Relaxed structures: amorphous Al74Si18Ba8 oxynitride with 34% N

A learned potential made each cell by melting and quenching, and DFT then relaxed it at 0 K.

A cell of the glass, with its volume free (Al31Ba3N19O37Si8), relaxed in r2SCAN+rVV10:
98
Lattice="10.4826 0 0 0 10.4826 0 0 0 10.4826" pbc="T T T"
O 3.546 5.417 0.039
O 8.058 7.989 0.537
O 4.109 1.036 0.723
Al 6.517 7.221 0.722
Al 0.353 0.372 0.925
O 6.868 5.492 0.886
Ba 0.218 6.617 0.868
Al 2.557 2.193 1.013
O 1.09 3.217 0.993
Al 8.001 1.6 1.145
O 7.361 10.433 1.119
N 8.954 4.254 1.16
Al 5.589 10.006 1.291
O 3.761 3.299 1.761
Si 10.183 3.303 1.809
Al 3.521 5.038 1.765
O 5.517 8.273 1.797
O 0.761 9.236 1.874
N 9.667 1.545 1.951
O 6.743 2.503 1.952
Al 5.003 2.09 2.098
Si 7.987 5.25 2.161
O 2.018 5.556 2.386
N 1.795 0.991 2.47
O 4.681 5.96 2.714
O 8.732 6.601 2.652
O 5.399 0.455 2.784
Si 1.904 9.834 2.938
Ba 8.536 8.999 3.158
Al 4.372 7.683 3.29
N 3.412 9.279 3.392
Al 0.405 1.764 3.467
N 0.106 3.581 3.464
N 7.193 4.755 3.562
Al 6.896 3.007 3.665
O 5.157 2.727 3.817
Al 1.355 4.883 3.86
Al 5.744 5.682 4.144
Al 4.469 0.133 4.213
O 5.883 7.538 4.349
O 0.566 6.361 4.476
O 1.004 9.239 4.557
O 3.326 6.98 4.723
O 7.732 2.082 4.893
Al 1.68 7.52 5.054
N 0.316 1.277 5.245
Al 4.219 3.251 5.182
N 2.499 4.12 5.211
O 3.609 1.339 5.262
O 5.833 10.343 5.411
Ba 8.825 5.707 5.451
N 5.124 4.946 5.665
Al 6.199 8.602 5.723
O 7.929 8.462 5.81
Si 0.808 10.256 5.942
Al 1.219 2.995 5.992
Al 9.183 2.092 6.058
Al 3.38 5.66 6.141
Al 6.666 1.328 6.271
O 2.482 9.989 6.53
O 5.391 2.56 6.59
N 10.087 3.671 6.553
Si 3.28 1 6.854
N 2.028 7.173 6.862
O 5.04 8.279 7.024
N 10.403 9.732 7.225
N 8.14 1.243 7.3
N 2.083 2.045 7.315
Al 8.831 8.716 7.289
Al 5.38 4.163 7.362
Al 3.236 8.464 7.358
O 9.719 7.141 7.454
N 3.849 5.102 7.933
O 4.297 0.634 8.024
Si 0.754 6.876 8.021
Si 10.14 4.075 8.241
O 7.459 8.96 8.485
O 8.723 4.684 8.728
N 0.901 5.261 8.666
Al 5.566 8.639 8.741
Al 8.951 1.456 8.908
Si 1.532 1.967 8.928
N 10.444 2.548 8.991
O 6.14 4.373 9.008
O 3.602 8.82 9.004
Al 0.527 9.704 8.976
Al 2.568 4.628 9.165
O 0.905 7.992 9.242
Al 4.896 5.607 9.377
O 5.699 7.117 9.636
Al 3.782 0.041 9.652
O 2.676 2.916 9.692
N 1.768 0.462 9.805
O 7.83 2.304 10.029
Al 7.703 4.145 10.041
O 5.534 9.861 10.018
N 9.582 10.4 9.962
Al 8.013 9.474 10.149

A cell of the glass, with its volume free (Al31Ba4N19O36Si7), relaxed in r2SCAN+rVV10:
97
Lattice="10.6355 0 0 0 10.6355 0 0 0 10.6355" pbc="T T T"
O 3.437 5.225 0.065
O 5.465 1.048 0.179
O 0.559 9.992 0.152
O 4.471 8.12 0.628
O 7.171 5.867 0.787
Al 8.747 5.098 0.864
Al 0.166 7.468 0.919
O 5.36 3.624 0.962
Al 3.533 6.688 1.051
O 9.809 1.107 1.306
Al 8.313 2.119 1.31
O 1.926 7.463 1.421
O 10.077 6.032 1.664
O 9.651 8.62 1.703
Al 5.121 1.963 1.782
Al 6.036 5.045 1.841
N 8.814 3.69 1.968
Al 10.365 10.231 1.991
O 3.603 1.072 2.116
O 6.703 8.89 2.173
O 6.876 1.602 2.254
Al 5.091 8.279 2.281
Ba 0.846 3.427 2.389
N 4.782 6.369 2.513
O 1.327 10.018 2.824
Al 8.271 8.764 2.933
Al 1.951 8.293 3.06
Al 2.958 0.075 3.379
O 4.583 3.153 3.352
N 3.715 8.957 3.38
N 8.896 10.404 3.538
N 6.596 4.787 3.629
Al 9.888 6.454 3.603
Al 8.349 4.069 3.694
Al 7.448 0.907 3.817
O 0.852 7.179 3.783
O 8.504 7.412 3.927
Si 5.401 5.943 4.091
O 5.724 0.985 4.404
Al 6.09 2.991 4.44
N 9.646 4.949 4.617
N 7.868 2.539 4.669
N 2.104 3.514 4.674
Si 3.738 3.708 4.705
O 5.79 7.479 4.905
Al 4.308 8.659 5.106
Al 9.856 10.579 5.094
N 2.869 0.606 5.177
N 4.293 5.294 5.201
O 10.593 1.626 5.253
Al 1.663 2.033 5.619
Si 4.536 0.946 5.656
O 0.314 9.448 5.686
N 4.783 2.782 5.821
Ba 1.51 5.959 5.938
O 5.177 9.944 5.999
Al 9.038 2.231 6.057
N 2.964 8.26 6.195
O 8.631 0.467 6.325
Al 8.82 5.139 6.284
Si 6.661 7.269 6.446
N 7.051 5.637 6.53
Al 1.773 9.553 6.531
Al 5.188 5.322 6.887
O 7.504 8.504 7.003
O 9.985 5.978 7.334
O 4.338 1.029 7.438
O 1.83 2.244 7.362
N 9.048 3.472 7.413
O 5.236 7.091 7.378
Al 4.684 2.759 7.667
Al 8.197 10.054 7.667
Al 3.635 7.875 7.822
Al 5.265 10.202 7.761
N 4.181 4.487 8.188
O 1.457 9.515 8.305
Al 10.129 4.688 8.448
N 6.749 0.032 8.589
O 2.504 6.867 8.591
O 4.408 9.113 8.741
Si 1.694 2.655 8.895
N 6.092 2.861 8.913
Al 7.96 3.318 8.934
O 1.231 4.312 8.9
N 9.433 9.996 8.975
Al 2.769 5.291 9.054
Si 0.209 9.17 9.334
Si 6.582 1.324 9.649
O 0.542 1.923 9.709
O 3.141 2.613 9.695
O 8.987 4.622 9.795
O 0.021 7.618 9.837
Al 4.627 3.753 9.981
Al 9.84 0.821 10.087
N 8.177 1.854 10.115
Ba 6.904 8.223 10.125
Ba 3.112 10.421 10.486

A cell of the glass, with its volume free (Al31Ba3N19O37Si8), relaxed in r2SCAN+rVV10:
98
Lattice="10.5936 0 0 0 10.5936 0 0 0 10.5936" pbc="T T T"
Al 0.809 2.926 0.229
O 3.565 6.707 0.255
Si 4.637 10.5 0.47
O 6.959 2.727 0.613
Si 2.334 5.831 0.789
Ba 7.58 8.684 0.794
Al 10.01 5.516 0.871
N 0.879 6.821 0.964
N 10.131 3.735 1.217
N 9.055 0.518 1.305
O 3.796 1.068 1.282
Al 2.015 0.741 1.397
O 5.252 9.599 1.643
Al 7.919 1.829 1.769
O 1.75 2.455 1.769
Ba 6.134 4.783 2.193
O 1.134 9.991 2.154
N 2.807 5.129 2.265
Al 0.832 8.172 2.318
O 9.111 5.521 2.445
N 9.64 8.416 2.645
Al 9.904 10.244 2.702
Si 9.777 3.927 2.877
O 6.851 1.104 3.035
Al 1.989 3.659 3.079
O 8.395 2.998 3.203
Al 5.667 10.357 3.197
O 4.909 7.051 3.318
Al 3.308 6.355 3.521
Al 8.991 6.979 3.496
O 2.025 7.629 3.627
O 6.759 9.038 3.638
O 7.316 6.543 3.83
O 3.291 3.097 4.11
N 0.383 3.824 4.059
O 9.6 0.677 4.194
Si 6.176 7.639 4.182
Al 7.988 1.534 4.38
N 4.382 10.569 4.412
Al 3.494 1.473 4.831
O 9.948 6.454 4.776
O 0.918 9.573 4.83
O 3.497 5.686 5.13
Si 1.896 8.376 5.136
Al 0.243 0.423 5.545
O 1.808 1.273 5.694
Al 4.673 9.486 5.849
Al 3.719 4.057 5.919
N 5.862 7.823 5.871
N 7.26 1.388 5.994
Al 0.347 3.777 5.974
N 3.269 8.369 6.085
N 4.192 2.305 6.316
Si 10.25 6.643 6.306
O 1.122 7.403 6.286
Al 4.425 6.629 6.39
N 9.942 2.409 6.758
O 5.118 4.906 6.8
O 9.803 10.316 6.838
Al 5.699 1.572 6.89
N 2.067 3.915 6.987
Al 8.669 1.065 7.05
Al 2.535 2.134 7.094
N 10.306 5.179 7.141
Al 7.271 7.69 7.095
N 9.131 7.499 7.214
O 5.167 10.418 7.287
Al 2.294 7.843 7.714
O 7.133 6.125 7.876
O 3.744 6.813 8.042
Al 9.305 9.119 8.019
O 7.492 9.287 7.968
Al 6.304 4.539 8.154
Si 9.463 2.917 8.334
Al 8.85 5.766 8.259
O 1.744 9.407 8.348
O 6.084 2.666 8.372
Al 1.194 4.884 8.373
O 2.87 1.273 8.542
O 8.254 4.054 8.519
Al 5.918 9.687 8.699
O 1.253 6.731 8.766
N 8.746 1.426 8.987
O 0.172 3.466 9.174
Si 2.173 0.029 9.309
Al 4.689 6.701 9.531
O 5.653 8.143 9.454
Al 7.025 1.813 9.68
O 5.52 5.127 9.693
N 9.866 9.125 9.743
Al 0.164 7.548 9.918
N 5.893 0.373 10.011
O 9.398 6.239 9.956
Ba 4.098 3.03 10.157
Al 9.865 0.309 10.264
N 1.073 0.937 10.342
O 1.947 4.57 10.285
O 3.32 9.872 10.263

A cell of the glass, with its volume free (Al31Ba3N19O37Si8), relaxed in r2SCAN+rVV10:
98
Lattice="10.7295 0 0 0 10.7295 0 0 0 10.7295" pbc="T T T"
O 1.691 2.358 0.333
O 5.905 6.034 0.386
O 7.593 2.2 0.733
N 10.458 9.283 0.737
Ba 5.618 9.457 0.867
Al 0.276 6.327 1.019
Al 8.894 8.471 0.961
N 2.681 10.079 1.145
O 3.731 6.142 1.345
O 9.198 6.716 1.425
O 4.936 1.141 1.555
Al 1.199 9.157 1.848
Al 6.347 2.185 1.944
Al 1.366 2.996 1.896
N 0.903 4.824 1.985
O 1.403 7.359 1.985
Al 3.322 0.668 2.229
O 5.445 3.726 2.213
Al 5.225 5.541 2.164
O 7.825 9.088 2.17
Al 2.367 5.904 2.474
O 8.549 4.525 2.585
O 2.857 2.385 2.68
Si 8.267 6.077 2.712
O 10.691 2.47 2.809
O 6.657 6.468 2.776
Al 10.207 4.129 3.059
Al 4.126 3.365 3.421
O 5.381 8.747 3.441
O 6.87 1.564 3.456
O 0.763 9.695 3.471
Ba 9.311 0.42 3.611
N 3.64 5.102 3.596
Al 7.088 8.347 3.579
O 3.239 0.024 3.915
O 8.641 7.07 3.937
O 10.172 4.813 4.622
Al 4.437 9.627 4.557
Al 1.807 9.984 4.792
Al 6.158 1.464 5.018
O 4.732 2.582 4.951
N 7.789 9.218 5.062
Al 2.993 5.241 5.268
O 1.593 6.283 5.276
O 3.035 8.651 5.268
Al 8.699 7.747 5.58
N 5.402 10.591 5.771
O 2.415 3.634 6.026
N 7.603 1.111 6.145
Al 9.566 4.37 6.093
Si 7.064 10.212 6.197
N 4.097 6.199 6.369
O 7.391 6.844 6.438
N 10.25 7.827 6.436
N 1.1 10.519 6.381
Al 3.81 2.575 6.499
Si 0.649 6.621 6.55
O 10.059 2.73 6.556
Si 3.233 7.63 6.575
O 7.915 4.091 6.66
Al 0.945 3.388 7.071
O 3.477 0.926 7.249
Al 8.374 2.349 7.151
N 0.1 5.144 7.345
Al 6.004 7.662 7.314
O 4.374 8.526 7.38
Al 0.354 9.152 7.463
O 4.717 3.515 7.645
Al 7.467 5.5 7.621
N 1.819 7.484 7.608
Al 4.821 10.271 7.638
Si 1.815 0.608 7.694
N 6.726 9.4 7.718
Al 4.462 5.244 7.895
N 1.46 2.166 8.272
N 5.951 6.237 8.515
O 9.679 9.604 8.581
O 7.99 2.27 8.825
N 8.576 5.731 9.03
Al 7.986 9.417 9.024
N 1.48 10.19 8.973
Si 10.208 5.349 9.054
N 3.208 5.429 9.226
Si 2.082 6.731 9.194
O 4.36 10.408 9.372
O 10.385 3.899 9.722
Al 0.515 2.439 9.813
N 0.548 6.444 9.9
Ba 3.992 2.432 9.963
Al 7.196 6.428 9.957
O 3.125 7.851 10.007
Al 10.636 10.252 9.986
Al 2.869 9.696 10.092
O 9.957 1.223 10.215
Si 8.276 1.494 10.191
O 7.686 10.708 10.165
O 7.748 8.126 10.273
Al 4.255 6.352 10.416

A cell of the glass, with its volume free (Al31Ba4N19O36Si7), relaxed in r2SCAN+rVV10:
97
Lattice="10.6459 0 0 0 10.6459 0 0 0 10.6459" pbc="T T T"
Al 5.723 1.836 0.134
N 0.336 7.226 0.088
Al 9.64 5.886 0.198
O 3.756 9.855 0.305
O 4.439 3.053 0.417
O 8.154 6.795 0.401
O 1.837 1.235 0.493
Al 2.738 3.429 0.808
O 6.628 4.749 0.8
O 6.402 8.635 0.939
O 3.292 5.128 1.173
Al 2.249 10.289 1.172
Al 5.277 10.018 1.304
Al 0.569 2.108 1.505
O 8.199 2.635 1.499
Al 5.026 4.529 1.527
O 10.219 4.81 1.532
N 0.624 9.417 1.499
N 6.151 0.927 1.77
Al 0.806 7.596 1.894
Al 7.366 3.999 2.273
O 5.063 6.285 2.373
Al 5.919 7.755 2.387
N 2.104 2.808 2.517
O 2.498 7.636 2.514
Al 8.117 1.116 2.556
N 10.105 1.31 2.746
Al 3.33 6.104 2.659
O 4.775 9.044 2.743
Al 10.339 10.133 2.927
O 2.653 10.52 2.907
N 5.709 3.703 2.988
Si 9.956 5.215 3.117
O 8.498 9.99 3.141
N 10.409 6.864 3.194
Al 5.734 1.961 3.348
O 8.348 4.958 3.334
Al 3.219 8.952 3.58
O 7.025 7.765 3.659
Al 2.829 1.392 3.834
O 7.474 1.898 4.081
O 3.071 5.214 4.056
Al 10.551 2.285 4.239
Al 2.024 3.844 4.238
O 0.532 9.217 4.202
N 0.153 4.258 4.291
Si 7.737 9.052 4.338
N 4.569 1.274 4.599
Si 10.405 7.791 4.618
Ba 6.235 5.491 4.986
O 6.624 10.012 5.034
N 1.562 1.909 5.074
O 3.29 8.559 5.245
N 8.924 8.377 5.27
Si 5.586 0.447 5.738
O 9.678 2.007 5.774
Al 7.911 2.314 5.819
Al 0.671 5.234 6.019
N 0.334 7.004 6.036
O 2.09 4.135 6.17
O 7.801 3.922 6.5
Al 0.61 2.72 6.585
O 5.583 7.352 6.649
Al 4.337 8.54 6.655
Ba 1.305 9.848 6.731
N 6.48 1.534 6.758
O 4.689 10.264 6.813
Al 9.4 7.627 6.854
Ba 3.887 2.647 7.435
N 10.573 4.314 7.445
O 8.263 6.406 7.419
Al 8.828 4.731 7.651
O 9.791 8.937 7.879
Al 6.623 7.032 8.019
O 0.717 1.973 8.193
O 3.571 8.568 8.284
O 8.306 0.723 8.516
Si 6.785 1.32 8.471
O 2.851 0.644 8.583
O 5.983 5.575 8.78
Al 8.514 9.673 8.779
N 7.097 8.472 8.972
Al 4.113 10.143 9.029
Al 0.25 3.528 9.145
N 5.542 0.586 9.404
Al 1.36 0.904 9.442
Ba 2.64 6.448 9.425
N 6.956 2.704 9.586
N 8.977 4.495 9.622
O 0.858 9.876 9.611
Al 6.987 4.585 9.759
O 1.788 3.87 9.982
Al 8.634 2.764 10.437
O 10.333 2.294 10.523
Si 7.665 8.254 10.55
Si 10.562 8.956 10.611
N 8.94 9.399 10.59

A cell of the glass, with its volume free (Al31Ba3N19O37Si8), relaxed in r2SCAN+rVV10:
98
Lattice="10.6328 0 0 0 10.6328 0 0 0 10.6328" pbc="T T T"
N 1.171 2.509 0.204
Al 9.869 2.48 0.271
O 0.754 5.75 0.341
Al 3.906 5.84 0.284
O 2.747 10.201 0.28
O 10.534 0.307 0.52
N 6.587 1.637 0.71
Al 7.028 10.428 0.834
O 5.553 5.902 0.889
Al 2.224 8.455 0.975
Al 4.969 2.559 1.135
O 8.71 6.159 1.052
O 5.32 9.91 1.059
N 0.267 8.186 1.182
N 2.965 6.789 1.55
Si 3.87 10.476 1.566
N 8.912 2.718 1.846
Al 1.78 5.432 1.837
Al 10.171 9.811 1.799
N 3.688 1.491 1.935
Al 2.078 2.513 1.883
Si 7.279 2.384 2.093
O 2.82 4.075 2.114
Al 9.951 6.822 2.108
O 8.398 10.156 2.125
O 6.016 3.494 2.33
N 3.215 9.207 2.494
O 0.401 5.51 2.858
Ba 6.969 5.984 3.043
Al 3.499 7.437 3.152
O 0.958 2.306 3.321
O 6.893 1.381 3.363
Al 9.701 3.005 3.466
N 0.397 9.957 3.569
Al 8.253 0.357 3.746
N 9.417 7.323 3.782
Al 2.155 9.497 3.942
O 4.571 6.552 4.219
N 8.897 4.394 4.309
Al 0.473 0.954 4.418
Al 10.089 5.743 4.396
O 2.216 7.771 4.374
Ba 4.706 2.728 4.455
N 9.398 1.528 4.571
Al 9.987 8.735 4.719
O 3.283 0.002 4.802
O 8.383 9.635 4.906
O 0.617 5.716 5.73
O 4.891 8.59 5.749
Si 4.579 6.939 5.85
Si 4.408 10.136 5.9
N 5.887 0.335 6.03
Al 8.341 4.063 6.003
Al 1.651 7.153 5.976
O 6.928 2.968 6.065
N 0.464 8.558 6.309
Al 7.424 9.86 6.34
N 0.706 0.716 6.43
Al 9.623 1.587 6.397
O 5.961 6.273 6.378
O 9.824 3.243 6.793
N 3.21 6.652 6.792
Si 6.662 1.61 6.95
Al 10.472 4.889 7.15
N 8.741 5.512 7.064
N 8.156 0.751 7.216
Al 7.4 6.619 7.263
O 7.57 8.407 7.329
O 3.554 10.281 7.27
Si 0.368 9.82 7.4
Al 2.287 0.819 7.546
O 4.128 3.981 7.628
O 1.265 4.848 8.164
Al 3.176 5.398 8.197
N 5.917 1.981 8.411
O 9.696 9.625 8.39
O 3.063 1.884 8.66
Si 4.428 2.802 8.691
O 1.321 10.485 8.682
Al 8.545 0.249 8.987
Al 8.433 8.303 9.032
Ba 4.84 8.928 9.114
O 4.621 6.279 9.229
O 7.367 6.754 9.16
O 9.808 7.087 9.405
O 8.701 1.832 9.68
Al 7.033 2.584 9.793
O 1.907 7.88 9.844
O 9.94 4.076 9.907
Al 1.13 4.231 9.871
O 7.31 4.345 9.864
Al 6.164 5.686 9.918
N 7.577 9.655 9.924
O 2.81 4.861 9.964
Al 8.812 5.438 10.054
O 4.784 3.327 10.218
Al 1.407 0.68 10.315
Si 0.5 7.269 10.346
